Relaxed surfaces of N16V15 (P-6m2)

Miller indices refer to the conventional cell with roughly a = 2.7 Å, c = 40.6 Å. A slab's termination, or an adsorbate's site, needn't be the most stable one. Unless it was free, the lattice is the bulk crystal's, which may come from another functional.

A (0001) slab (16 N and 15 V atoms, net moment 1 μB), relaxed in r2SCAN:
31
Lattice="2.7364 0 0 -1.3682 2.3698 0 0 0 53.7893" pbc="T T F"
N 1.368 0.79 7.528
V 0 0 8.418
N 0 1.58 9.856
V 0 0 11.099
N 0 1.58 12.428
V 0 0 13.736
N 0 1.58 15.052
V 0 0 16.369
N 0 1.58 17.684
V 0 0 19
N 0 1.58 20.315
V 0 0 21.632
N 0 1.58 22.947
V 0 0 24.263
N 0 1.58 25.579
V 0 0 26.895
N 0 1.58 28.21
V 0 0 29.526
N 0 1.58 30.842
V 0 0 32.158
N 0 1.58 33.474
V 0 0 34.789
N 0 1.58 36.106
V 0 0 37.421
N 0 1.58 38.737
V 0 0 40.054
N 0 1.58 41.361
V 0 0 42.69
N 0 1.58 43.933
V 0 0 45.371
N 1.368 0.79 46.261

A (10-10) slab (80 N and 75 V atoms, net moment 22.4 μB), relaxed in r2SCAN with the first 47 atoms held:
155
Lattice="2.7364 0 0 0 40.5939 0 0 0 25.6192" pbc="T T F"
N 1.368 3.218 11.23
N 1.368 5.826 11.23
N 1.368 8.454 11.23
N 1.368 11.086 11.23
N 1.368 13.718 11.23
N 1.368 16.349 11.23
N 1.368 18.981 11.23
N 1.368 21.613 11.23
N 1.368 24.244 11.23
N 1.368 26.876 11.23
N 1.368 29.508 11.23
N 1.368 32.14 11.23
N 1.368 34.768 11.23
N 1.368 37.376 11.23
N 0 0.682 12.02
N 0 39.912 12.02
V 1.368 1.876 12.81
V 1.368 4.499 12.81
V 1.368 7.138 12.81
V 1.368 9.77 12.81
V 1.368 12.402 12.81
V 1.368 15.033 12.81
V 1.368 17.665 12.81
V 1.368 20.297 12.81
V 1.368 22.929 12.81
V 1.368 25.561 12.81
V 1.368 28.192 12.81
V 1.368 30.824 12.81
V 1.368 33.456 12.81
V 1.368 36.095 12.81
V 1.368 38.718 12.81
N 0 3.218 13.6
N 0 5.826 13.6
N 0 8.454 13.6
N 0 11.086 13.6
N 0 13.718 13.6
N 0 16.349 13.6
N 0 18.981 13.6
N 0 21.613 13.6
N 0 24.244 13.6
N 0 26.876 13.6
N 0 29.508 13.6
N 0 32.14 13.6
N 0 34.768 13.6
N 0 37.376 13.6
N 1.368 0.682 14.389
N 1.368 39.912 14.389
N 0 0.644 7.253
N 0 39.95 7.253
V 1.368 1.787 7.983
V 1.368 38.807 7.983
V 1.368 4.444 8.163
V 1.368 7.11 8.171
V 1.368 9.755 8.173
V 1.368 12.392 8.175
V 1.368 15.03 8.174
V 1.368 17.662 8.174
V 1.368 20.297 8.174
V 1.368 22.932 8.174
V 1.368 25.564 8.174
V 1.368 28.202 8.175
V 1.368 30.839 8.173
V 1.368 33.484 8.171
V 1.368 36.15 8.163
N 0 3.148 8.74
N 0 37.445 8.74
N 0 5.779 8.794
N 0 8.434 8.802
N 0 11.074 8.807
N 0 13.711 8.808
N 0 16.346 8.807
N 0 18.98 8.808
N 0 21.614 8.808
N 0 24.248 8.807
N 0 26.883 8.808
N 0 29.52 8.807
N 0 32.16 8.802
N 0 34.815 8.794
N 1.368 0.692 9.587
N 1.368 39.902 9.587
V 0 1.874 10.381
V 0 4.479 10.446
V 0 7.127 10.448
V 0 33.467 10.448
V 0 36.115 10.446
V 0 38.72 10.381
V 0 9.763 10.45
V 0 12.398 10.451
V 0 15.032 10.451
V 0 17.664 10.451
V 0 20.297 10.451
V 0 22.929 10.451
V 0 25.562 10.451
V 0 28.195 10.451
V 0 30.831 10.45
V 0 1.888 15.175
V 0 4.518 15.185
V 0 7.154 15.18
V 0 9.781 15.179
V 0 12.41 15.18
V 0 15.039 15.18
V 0 17.668 15.18
V 0 20.297 15.18
V 0 22.926 15.18
V 0 25.555 15.18
V 0 28.184 15.18
V 0 30.813 15.179
V 0 33.44 15.18
V 0 36.076 15.185
V 0 38.706 15.175
N 1.368 3.213 15.983
N 1.368 5.834 15.956
N 1.368 8.463 15.955
N 1.368 11.093 15.954
N 1.368 13.723 15.954
N 1.368 16.353 15.954
N 1.368 18.982 15.954
N 1.368 21.612 15.954
N 1.368 24.241 15.954
N 1.368 26.871 15.954
N 1.368 29.501 15.954
N 1.368 32.131 15.955
N 1.368 34.759 15.956
N 1.368 37.38 15.983
N 0 0.656 17.096
N 0 39.937 17.096
V 1.368 2.059 17.534
V 1.368 38.535 17.534
V 1.368 4.602 17.612
V 1.368 7.206 17.588
V 1.368 9.815 17.588
V 1.368 12.431 17.593
V 1.368 15.051 17.594
V 1.368 17.673 17.595
V 1.368 20.297 17.595
V 1.368 22.921 17.595
V 1.368 25.543 17.594
V 1.368 28.163 17.593
V 1.368 30.778 17.588
V 1.368 33.388 17.588
V 1.368 35.992 17.612
N 0 3.171 18.223
N 0 5.832 18.191
N 0 8.468 18.182
N 0 11.099 18.181
N 0 13.728 18.181
N 0 16.356 18.181
N 0 18.983 18.181
N 0 21.611 18.181
N 0 24.238 18.181
N 0 26.866 18.181
N 0 29.495 18.181
N 0 32.126 18.182
N 0 34.761 18.191
N 0 37.423 18.223

A (10-10) slab (80 N and 75 V atoms, net moment 23 μB), relaxed in r2SCAN with the first 62 atoms held:
155
Lattice="2.7364 0 0 0 40.5939 0 0 0 26.4091" pbc="T T F"
N 1.368 3.218 11.23
N 1.368 5.826 11.23
N 1.368 8.454 11.23
N 1.368 11.086 11.23
N 1.368 13.718 11.23
N 1.368 16.349 11.23
N 1.368 18.981 11.23
N 1.368 21.613 11.23
N 1.368 24.244 11.23
N 1.368 26.876 11.23
N 1.368 29.508 11.23
N 1.368 32.14 11.23
N 1.368 34.768 11.23
N 1.368 37.376 11.23
N 0 0.682 12.02
N 0 39.912 12.02
V 1.368 1.876 12.81
V 1.368 4.499 12.81
V 1.368 7.138 12.81
V 1.368 9.77 12.81
V 1.368 12.402 12.81
V 1.368 15.033 12.81
V 1.368 17.665 12.81
V 1.368 20.297 12.81
V 1.368 22.929 12.81
V 1.368 25.561 12.81
V 1.368 28.192 12.81
V 1.368 30.824 12.81
V 1.368 33.456 12.81
V 1.368 36.095 12.81
V 1.368 38.718 12.81
N 0 3.218 13.6
N 0 5.826 13.6
N 0 8.454 13.6
N 0 11.086 13.6
N 0 13.718 13.6
N 0 16.349 13.6
N 0 18.981 13.6
N 0 21.613 13.6
N 0 24.244 13.6
N 0 26.876 13.6
N 0 29.508 13.6
N 0 32.14 13.6
N 0 34.768 13.6
N 0 37.376 13.6
N 1.368 0.682 14.389
N 1.368 39.912 14.389
V 0 1.876 15.179
V 0 4.499 15.179
V 0 7.138 15.179
V 0 9.77 15.179
V 0 12.402 15.179
V 0 15.033 15.179
V 0 17.665 15.179
V 0 20.297 15.179
V 0 22.929 15.179
V 0 25.561 15.179
V 0 28.192 15.179
V 0 30.824 15.179
V 0 33.456 15.179
V 0 36.095 15.179
V 0 38.718 15.179
N 0 0 7.253
V 1.368 1.33 7.844
V 1.368 39.265 7.843
N 0 2.712 7.941
N 0 37.882 7.941
V 1.368 6.914 8.182
V 1.368 9.662 8.169
V 1.368 12.344 8.174
V 1.368 15.005 8.174
V 1.368 17.652 8.173
V 1.368 20.297 8.173
V 1.368 22.942 8.173
V 1.368 25.589 8.174
V 1.368 28.25 8.174
V 1.368 30.932 8.169
V 1.368 33.68 8.182
V 1.368 4.041 8.354
V 1.368 36.553 8.354
N 0 5.575 8.802
N 0 8.314 8.767
N 0 11.011 8.786
N 0 13.678 8.799
N 0 16.33 8.802
N 0 18.975 8.803
N 0 21.619 8.803
N 0 24.264 8.802
N 0 26.916 8.799
N 0 29.583 8.786
N 0 32.28 8.767
N 0 35.019 8.802
N 1.368 0.678 9.631
N 1.368 39.915 9.631
V 0 1.963 10.189
V 0 38.63 10.188
V 0 7.1 10.448
V 0 9.74 10.443
V 0 12.383 10.447
V 0 15.023 10.449
V 0 17.661 10.449
V 0 20.297 10.45
V 0 22.933 10.449
V 0 25.571 10.449
V 0 28.211 10.447
V 0 30.854 10.443
V 0 33.493 10.448
V 0 4.497 10.536
V 0 36.097 10.536
N 1.368 3.246 15.914
N 1.368 37.347 15.914
N 1.368 5.815 15.956
N 1.368 8.436 15.959
N 1.368 11.074 15.957
N 1.368 13.711 15.956
N 1.368 16.346 15.955
N 1.368 18.98 15.955
N 1.368 21.614 15.955
N 1.368 24.248 15.955
N 1.368 26.883 15.956
N 1.368 29.52 15.957
N 1.368 32.158 15.959
N 1.368 34.779 15.956
N 0 0.686 16.771
N 0 39.908 16.771
V 1.368 4.335 17.602
V 1.368 7.044 17.593
V 1.368 9.716 17.598
V 1.368 12.37 17.598
V 1.368 15.016 17.597
V 1.368 17.658 17.597
V 1.368 20.297 17.597
V 1.368 22.936 17.597
V 1.368 25.577 17.597
V 1.368 28.223 17.598
V 1.368 30.878 17.598
V 1.368 33.55 17.593
V 1.368 36.258 17.602
V 1.368 1.498 18.054
V 1.368 39.095 18.054
N 0 5.612 18.173
N 0 8.34 18.18
N 0 11.023 18.18
N 0 13.683 18.18
N 0 16.332 18.18
N 0 18.976 18.18
N 0 21.618 18.18
N 0 24.261 18.18
N 0 26.91 18.18
N 0 29.571 18.181
N 0 32.254 18.18
N 0 34.982 18.173
N 0 2.853 18.28
N 0 37.741 18.28
N 1.368 0 19.018

A (10-11) slab (80 N and 75 V atoms, net moment 23.7 μB), relaxed in r2SCAN with the first 63 atoms held:
155
Lattice="2.7364 0 0 1.3682 40.663 0 0 0 27.7389" pbc="T T F"
N 1.368 5.494 11.523
V 2.736 19.986 11.578
N 1.368 8.118 11.676
V 2.736 22.614 11.731
N 1.368 10.745 11.829
V 2.736 25.241 11.884
N 1.368 39.614 11.932
N 2.736 0.313 12.012
N 1.368 13.372 11.983
V 2.736 27.868 12.038
N 1.368 15.999 12.136
V 2.736 30.495 12.191
N 1.368 18.627 12.289
V 2.736 33.123 12.344
N 1.368 21.254 12.443
V 2.736 35.758 12.498
N 1.368 23.881 12.596
N 1.368 26.508 12.75
V 2.736 38.376 12.651
V 1.368 1.458 12.87
N 1.368 29.136 12.903
V 1.368 4.077 13.023
N 1.368 31.763 13.056
V 1.368 6.712 13.176
N 1.368 34.387 13.21
V 1.368 9.339 13.33
N 1.368 36.99 13.361
V 1.368 11.966 13.483
V 1.368 14.593 13.637
N 2.736 2.752 13.737
V 1.368 17.221 13.79
N 2.736 5.356 13.889
V 1.368 19.848 13.943
N 2.736 7.979 14.042
V 1.368 22.476 14.097
N 2.736 10.607 14.195
N 2.736 13.234 14.348
V 1.368 25.103 14.25
N 2.736 39.475 14.298
N 1.368 0.175 14.377
V 1.368 27.73 14.403
N 2.736 15.861 14.502
V 1.368 30.357 14.557
N 2.736 18.488 14.655
V 1.368 32.984 14.71
N 2.736 21.116 14.809
V 1.368 35.62 14.864
N 2.736 23.743 14.962
V 1.368 38.238 15.017
N 2.736 26.37 15.115
V 2.736 1.32 15.236
N 2.736 28.998 15.269
V 2.736 3.939 15.388
N 2.736 31.625 15.422
V 2.736 6.574 15.542
N 2.736 34.249 15.575
V 2.736 9.201 15.696
N 2.736 36.852 15.727
V 2.736 11.828 15.849
V 2.736 14.455 16.002
N 1.368 2.614 16.102
V 2.736 17.083 16.156
N 1.368 5.217 16.254
N 2.736 1.079 6.919
V 1.368 1.544 7.889
V 1.368 4.268 8.38
V 1.368 6.947 8.545
V 1.368 9.59 8.701
N 2.736 2.965 8.916
V 1.368 12.227 8.856
V 1.368 14.859 9.009
N 2.736 5.585 9.083
N 2.736 8.236 9.248
V 1.368 17.486 9.16
V 1.368 20.117 9.307
N 2.736 10.874 9.41
N 1.368 0.468 9.508
V 1.368 22.747 9.459
N 2.736 13.506 9.564
V 1.368 25.375 9.613
N 2.736 39.797 9.593
N 2.736 16.136 9.717
V 1.368 28.009 9.768
N 2.736 18.766 9.867
V 1.368 30.644 9.922
N 2.736 21.395 10.017
V 1.368 33.291 10.075
N 2.736 24.025 10.169
V 1.368 35.976 10.236
V 1.368 38.657 10.225
N 2.736 26.655 10.323
V 2.736 1.606 10.475
N 2.736 29.288 10.476
N 2.736 31.926 10.623
V 2.736 4.195 10.655
V 2.736 6.837 10.816
N 2.736 34.585 10.774
N 2.736 37.22 10.886
V 2.736 9.469 10.974
V 2.736 12.1 11.128
V 2.736 14.729 11.282
N 1.368 2.886 11.359
V 2.736 17.358 11.435
V 2.736 19.706 16.309
N 1.368 7.838 16.393
N 1.368 10.466 16.545
V 2.736 22.33 16.462
V 2.736 24.953 16.615
N 1.368 13.095 16.698
N 1.368 39.375 16.701
V 2.736 27.575 16.767
N 2.736 0.056 16.855
N 1.368 15.722 16.852
V 2.736 30.198 16.919
N 1.368 18.348 17.006
V 2.736 32.823 17.074
N 1.368 20.972 17.159
V 2.736 35.457 17.243
N 1.368 23.595 17.312
N 1.368 26.218 17.464
V 2.736 38.149 17.467
V 1.368 1.344 17.593
N 1.368 28.841 17.616
V 1.368 3.875 17.819
N 1.368 31.464 17.767
N 1.368 34.087 17.929
V 1.368 6.48 17.952
V 1.368 9.09 18.102
N 1.368 36.688 18.135
N 2.736 2.406 18.338
V 1.368 11.704 18.259
V 1.368 14.322 18.413
N 2.736 5.072 18.477
N 2.736 7.709 18.616
V 1.368 16.94 18.567
V 1.368 19.559 18.72
N 2.736 10.34 18.768
N 2.736 12.966 18.921
V 1.368 22.177 18.873
V 1.368 24.792 19.025
N 2.736 15.591 19.074
N 2.736 18.214 19.228
V 1.368 27.403 19.175
N 2.736 38.855 19.18
V 1.368 30.006 19.321
N 2.736 20.836 19.382
N 2.736 23.456 19.535
V 1.368 32.6 19.474
N 2.736 26.074 19.687
V 1.368 35.178 19.676
N 2.736 28.69 19.839
V 1.368 37.689 19.802
N 2.736 31.301 19.991
N 2.736 33.899 20.167
N 2.736 36.486 20.413

A (10-13) slab (80 N and 75 V atoms, net moment 21.1 μB), relaxed in r2SCAN with the first 68 atoms held:
155
Lattice="2.7364 0 0 1.3682 41.2117 0 0 0 28.1763" pbc="T T F"
N 2.736 23.336 11.527
V 1.368 0.621 11.559
N 1.368 9.966 11.592
V 2.736 16.583 11.949
V 1.368 29.953 11.884
V 1.368 3.205 12.012
N 1.368 12.558 12.046
N 2.736 25.928 11.981
V 1.368 32.545 12.338
V 2.736 19.175 12.403
N 2.736 28.521 12.435
V 1.368 5.805 12.467
N 1.368 15.15 12.5
N 2.736 1.807 12.569
N 2.736 39.041 12.674
V 1.368 35.145 12.794
V 1.368 8.397 12.921
V 2.736 21.767 12.857
N 2.736 31.113 12.889
N 2.736 40.385 12.909
N 2.736 4.376 13.019
N 1.368 17.743 12.954
V 1.368 37.729 13.246
V 2.736 24.36 13.311
N 2.736 33.702 13.343
V 1.368 10.989 13.375
N 1.368 20.335 13.408
N 2.736 6.965 13.472
V 1.368 13.581 13.829
V 2.736 26.952 13.765
N 2.736 36.271 13.793
V 2.736 0.212 13.893
N 2.736 9.557 13.926
N 1.368 22.927 13.862
V 2.736 29.544 14.219
V 2.736 2.796 14.346
V 1.368 16.174 14.283
N 1.368 25.519 14.316
N 2.736 12.149 14.38
V 1.368 18.766 14.737
V 2.736 32.136 14.673
V 2.736 5.396 14.801
N 2.736 14.742 14.834
N 1.368 28.112 14.77
N 1.368 1.398 14.903
N 1.368 38.632 15.008
V 2.736 34.736 15.128
V 1.368 21.359 15.191
N 1.368 30.704 15.224
N 1.368 39.976 15.244
V 2.736 7.988 15.255
N 2.736 17.334 15.288
N 1.368 3.967 15.353
V 1.368 23.951 15.645
V 2.736 37.32 15.58
V 2.736 10.581 15.709
N 2.736 19.926 15.742
N 1.368 33.293 15.677
N 1.368 6.556 15.806
V 1.368 26.543 16.099
N 1.368 35.862 16.127
V 2.736 13.173 16.163
N 2.736 22.518 16.196
V 2.736 41.015 16.228
N 1.368 9.148 16.26
V 2.736 15.765 16.617
N 2.736 25.11 16.65
V 1.368 29.136 16.553
V 2.736 17.144 7.428
V 2.736 19.88 7.818
N 1.368 15.885 7.902
V 1.368 6.336 7.954
N 1.368 18.462 8.208
V 1.368 9.096 8.339
V 2.736 22.515 8.281
N 2.736 5.099 8.45
N 2.736 7.677 8.732
N 1.368 21.101 8.655
V 2.736 25.132 8.741
V 1.368 11.762 8.796
N 1.368 23.72 9.128
N 2.736 10.335 9.171
V 1.368 14.429 9.199
V 2.736 27.74 9.196
N 2.736 13.005 9.618
V 1.368 16.966 9.642
N 1.368 26.329 9.589
V 2.736 30.342 9.643
V 2.736 3.57 9.765
N 1.368 28.935 10.041
V 1.368 19.555 10.071
V 2.736 32.958 10.1
N 1.368 2.344 10.19
V 2.736 6.173 10.167
N 2.736 15.546 10.21
N 1.368 39.53 10.425
V 1.368 22.156 10.525
N 1.368 31.54 10.49
V 2.736 8.779 10.591
N 2.736 18.146 10.624
V 2.736 35.58 10.573
N 1.368 4.789 10.749
N 1.368 40.762 10.66
N 1.368 34.158 10.943
V 2.736 38.23 10.897
V 2.736 11.389 11.042
V 1.368 24.757 10.984
N 1.368 7.372 11.143
N 2.736 20.732 11.065
V 1.368 27.355 11.439
N 1.368 36.768 11.359
V 2.736 13.984 11.505
V 1.368 2.405 16.679
N 1.368 11.719 16.681
V 1.368 31.717 17.005
V 2.736 18.351 17.103
N 2.736 27.705 17.089
V 1.368 5.009 17.196
N 1.368 14.254 17.177
N 2.736 0.971 17.251
N 1.368 16.889 17.432
N 2.736 38.242 17.376
N 2.736 30.294 17.544
V 1.368 34.313 17.466
V 1.368 7.579 17.619
V 2.736 20.936 17.571
N 2.736 39.585 17.565
N 2.736 3.501 17.69
N 1.368 19.508 17.921
V 1.368 36.915 17.933
N 2.736 6.161 17.984
V 2.736 23.521 18.026
N 2.736 32.881 17.997
V 1.368 10.142 18.075
N 2.736 8.796 18.447
V 1.368 12.688 18.379
N 1.368 22.116 18.38
V 2.736 26.103 18.474
N 2.736 35.455 18.478
V 1.368 40.624 18.606
N 1.368 24.714 18.834
V 2.736 1.948 18.92
N 2.736 11.503 18.881
V 2.736 28.68 18.919
N 1.368 27.308 19.281
V 2.736 31.249 19.367
N 1.368 0.645 19.612
N 1.368 29.899 19.736
V 2.736 33.805 19.844
N 1.368 37.757 20.046
N 1.368 32.488 20.199
V 2.736 36.314 20.212
N 1.368 39.065 20.287
N 1.368 35.092 20.699
V 2.736 40.349 20.719

A (10-12) slab (80 N and 75 V atoms, net moment 23.5 μB), relaxed in r2SCAN with the first 67 atoms held:
155
Lattice="2.7364 0 0 0 40.8696 0 0 0 28.2666" pbc="T T F"
N 1.368 37.032 11.571
V 0 3.919 11.682
N 0 18.487 11.792
V 1.368 25.113 11.77
V 0 6.54 11.988
N 0 21.101 12.097
V 1.368 27.727 12.075
N 1.368 2.555 12.318
V 0 9.154 12.293
N 0 23.714 12.402
V 1.368 30.341 12.381
N 1.368 5.145 12.62
V 0 11.768 12.598
N 0 39.459 12.65
N 0 26.328 12.707
V 1.368 32.955 12.686
N 0 40.814 12.808
N 1.368 7.756 12.925
V 0 14.382 12.903
N 0 28.943 13.013
V 1.368 35.577 12.992
N 1.368 10.37 13.23
V 0 16.996 13.208
N 0 31.556 13.318
V 1.368 38.182 13.296
N 1.368 12.984 13.535
V 0 19.61 13.514
N 0 34.167 13.623
V 1.368 1.039 13.731
N 1.368 15.598 13.841
V 0 22.224 13.819
N 0 36.758 13.925
V 1.368 3.644 14.035
N 1.368 18.212 14.146
V 0 24.838 14.124
V 1.368 6.266 14.342
V 0 27.452 14.429
N 1.368 20.826 14.451
V 1.368 8.879 14.647
N 0 2.28 14.671
V 0 30.066 14.735
N 1.368 23.44 14.756
N 0 4.87 14.974
V 1.368 11.494 14.952
V 0 32.68 15.04
N 1.368 39.184 15.004
N 1.368 26.054 15.061
N 1.368 40.54 15.162
N 0 7.481 15.279
V 1.368 14.107 15.257
V 0 35.302 15.346
N 1.368 28.668 15.367
N 0 10.095 15.584
V 1.368 16.721 15.562
V 0 37.907 15.65
N 1.368 31.282 15.672
N 0 12.709 15.889
V 1.368 19.336 15.868
N 1.368 33.892 15.977
V 0 0.764 16.085
N 0 15.323 16.194
V 1.368 21.95 16.173
N 1.368 36.483 16.279
V 0 3.369 16.389
N 0 17.937 16.5
V 1.368 24.564 16.478
V 0 5.991 16.695
V 0 6.801 7.445
V 0 9.569 7.671
N 1.368 5.599 8.007
V 0 12.234 7.981
N 1.368 8.179 8.145
V 0 14.879 8.295
N 1.368 10.845 8.433
V 0 17.51 8.603
N 1.368 13.49 8.757
V 0 20.133 8.908
N 1.368 16.124 9.072
V 0 22.756 9.212
V 1.368 4.173 9.411
N 1.368 18.75 9.382
V 0 25.372 9.511
V 1.368 6.772 9.666
N 1.368 21.372 9.689
V 0 27.992 9.817
N 0 2.945 9.904
V 1.368 9.387 9.939
N 1.368 23.992 9.99
V 0 30.611 10.121
V 1.368 12.01 10.243
N 0 5.42 10.324
N 1.368 26.609 10.293
V 0 33.235 10.425
N 1.368 39.779 10.357
N 1.368 0.178 10.455
N 0 8.019 10.574
V 1.368 14.635 10.554
N 1.368 29.228 10.599
V 0 35.894 10.744
N 0 10.623 10.865
V 1.368 17.258 10.863
N 1.368 31.845 10.9
V 0 38.531 10.908
V 0 1.36 11.156
N 0 13.24 11.174
V 1.368 19.878 11.17
N 1.368 34.478 11.199
N 0 15.861 11.482
V 1.368 22.496 11.475
N 0 20.552 16.789
V 1.368 27.171 16.783
N 1.368 1.973 17.046
V 0 8.604 17.036
N 0 23.166 17.095
V 1.368 29.781 17.087
N 1.368 4.513 17.317
N 1.368 7.158 17.447
V 0 11.216 17.355
N 0 25.778 17.4
V 1.368 32.392 17.392
N 0 38.935 17.403
N 0 40.284 17.51
V 0 13.828 17.662
N 0 28.388 17.705
V 1.368 35.012 17.706
N 1.368 9.803 17.784
V 0 16.44 17.968
N 0 31 18.01
V 1.368 37.629 17.969
N 1.368 12.434 18.093
V 0 19.05 18.269
N 0 33.612 18.315
N 1.368 15.056 18.398
V 1.368 0.505 18.5
V 1.368 3.057 18.648
V 0 21.66 18.57
N 0 36.216 18.644
N 1.368 17.674 18.703
V 0 24.266 18.874
N 1.368 20.289 19.001
V 0 26.869 19.177
N 1.368 22.901 19.305
N 0 1.8 19.42
V 0 29.467 19.476
N 1.368 25.511 19.611
V 0 32.058 19.776
N 1.368 28.122 19.916
V 0 34.64 20.104
N 1.368 38.594 20.14
N 1.368 30.735 20.222
V 0 37.17 20.337
N 1.368 39.911 20.274
N 1.368 33.348 20.534
V 0 0.356 20.619
N 1.368 35.972 20.881

A (10-11) slab (80 N and 75 V atoms, net moment 24.8 μB), relaxed in r2SCAN with the first 56 atoms held:
155
Lattice="2.7364 0 0 1.3682 40.663 0 0 0 26.7279" pbc="T T F"
V 1.368 30.634 11.18
N 2.736 18.765 11.278
V 1.368 33.261 11.333
N 2.736 21.392 11.432
V 1.368 35.896 11.487
N 2.736 24.019 11.585
V 1.368 38.514 11.64
N 2.736 26.646 11.739
V 2.736 1.596 11.859
N 2.736 29.274 11.892
V 2.736 4.215 12.012
N 2.736 31.901 12.045
V 2.736 6.85 12.165
N 2.736 34.525 12.198
V 2.736 9.477 12.319
N 2.736 37.128 12.35
V 2.736 12.104 12.472
V 2.736 14.731 12.626
N 1.368 2.89 12.726
V 2.736 17.359 12.779
N 1.368 5.494 12.878
V 2.736 19.986 12.932
N 1.368 8.118 13.031
V 2.736 22.614 13.086
N 1.368 10.745 13.184
V 2.736 25.241 13.239
N 1.368 13.372 13.337
N 1.368 39.614 13.287
N 2.736 0.313 13.366
V 2.736 27.868 13.392
N 1.368 15.999 13.491
V 2.736 30.495 13.546
N 1.368 18.627 13.644
V 2.736 33.123 13.699
N 1.368 21.254 13.798
V 2.736 35.758 13.853
N 1.368 23.881 13.951
V 2.736 38.376 14.006
N 1.368 26.508 14.104
V 1.368 1.458 14.225
N 1.368 29.136 14.258
V 1.368 4.077 14.377
N 1.368 31.763 14.411
V 1.368 6.712 14.531
N 1.368 34.387 14.564
V 1.368 9.339 14.685
N 1.368 36.99 14.716
V 1.368 11.966 14.838
V 1.368 14.593 14.991
N 2.736 2.752 15.091
V 1.368 17.221 15.145
N 2.736 5.356 15.243
V 1.368 19.848 15.298
N 2.736 7.979 15.397
N 2.736 10.607 15.55
V 1.368 22.476 15.451
V 2.736 4.385 7.374
V 2.736 7.085 7.53
V 2.736 9.724 7.689
V 2.736 12.362 7.846
N 1.368 3.192 7.932
V 2.736 14.996 7.998
N 1.368 5.733 8.083
N 1.368 8.374 8.236
V 2.736 17.624 8.151
V 2.736 20.256 8.304
N 1.368 11.009 8.398
V 2.736 22.885 8.458
N 2.736 0.565 8.596
N 1.368 13.642 8.553
V 2.736 25.512 8.611
N 1.368 39.954 8.593
N 1.368 16.273 8.706
V 2.736 28.144 8.764
N 1.368 18.903 8.861
V 2.736 30.777 8.911
N 1.368 21.533 9.014
V 2.736 33.421 9.064
V 1.368 1.761 9.24
N 1.368 24.162 9.167
V 2.736 36.097 9.223
V 2.736 38.767 9.246
N 1.368 26.791 9.321
N 1.368 29.424 9.469
V 1.368 4.336 9.642
N 1.368 32.059 9.613
V 1.368 6.969 9.805
N 1.368 34.713 9.766
N 1.368 37.348 9.875
V 1.368 9.603 9.961
V 1.368 12.234 10.117
N 2.736 3.017 10.315
V 1.368 14.865 10.271
V 1.368 17.494 10.424
N 2.736 5.62 10.509
V 1.368 20.123 10.578
N 2.736 8.246 10.661
V 1.368 22.751 10.731
N 2.736 10.875 10.817
V 1.368 25.379 10.884
N 2.736 39.784 10.909
N 1.368 0.488 10.968
N 2.736 13.505 10.971
V 1.368 28.007 11.037
N 2.736 16.135 11.124
V 1.368 25.097 15.605
N 1.368 0.175 15.717
N 2.736 13.233 15.688
N 2.736 39.484 15.677
N 2.736 15.861 15.841
V 1.368 27.721 15.758
V 1.368 30.344 15.91
N 2.736 18.488 15.994
N 2.736 21.115 16.148
V 1.368 32.966 16.064
V 1.368 35.597 16.224
N 2.736 23.74 16.302
V 1.368 38.231 16.375
N 2.736 26.365 16.455
V 2.736 1.357 16.554
N 2.736 28.989 16.608
V 2.736 4.004 16.811
N 2.736 31.613 16.761
V 2.736 6.617 16.934
N 2.736 34.236 16.916
V 2.736 9.228 17.097
N 2.736 36.846 17.096
V 2.736 11.844 17.251
V 2.736 14.463 17.401
N 1.368 2.546 17.463
N 1.368 5.192 17.455
N 1.368 7.837 17.611
V 2.736 17.083 17.555
V 2.736 19.704 17.709
N 1.368 10.475 17.766
N 1.368 13.105 17.911
V 2.736 22.324 17.862
V 2.736 24.942 18.015
N 1.368 15.732 18.063
N 1.368 18.357 18.217
V 2.736 27.557 18.166
V 2.736 30.167 18.314
N 1.368 20.981 18.37
N 1.368 39.311 18.375
N 1.368 23.605 18.524
V 2.736 32.77 18.464
N 1.368 40.637 18.48
V 2.736 35.364 18.645
N 1.368 26.227 18.678
V 2.736 37.899 18.716
V 1.368 1.277 18.817
N 1.368 28.85 18.831
N 1.368 31.474 18.985
N 1.368 34.098 19.148
N 1.368 36.744 19.343
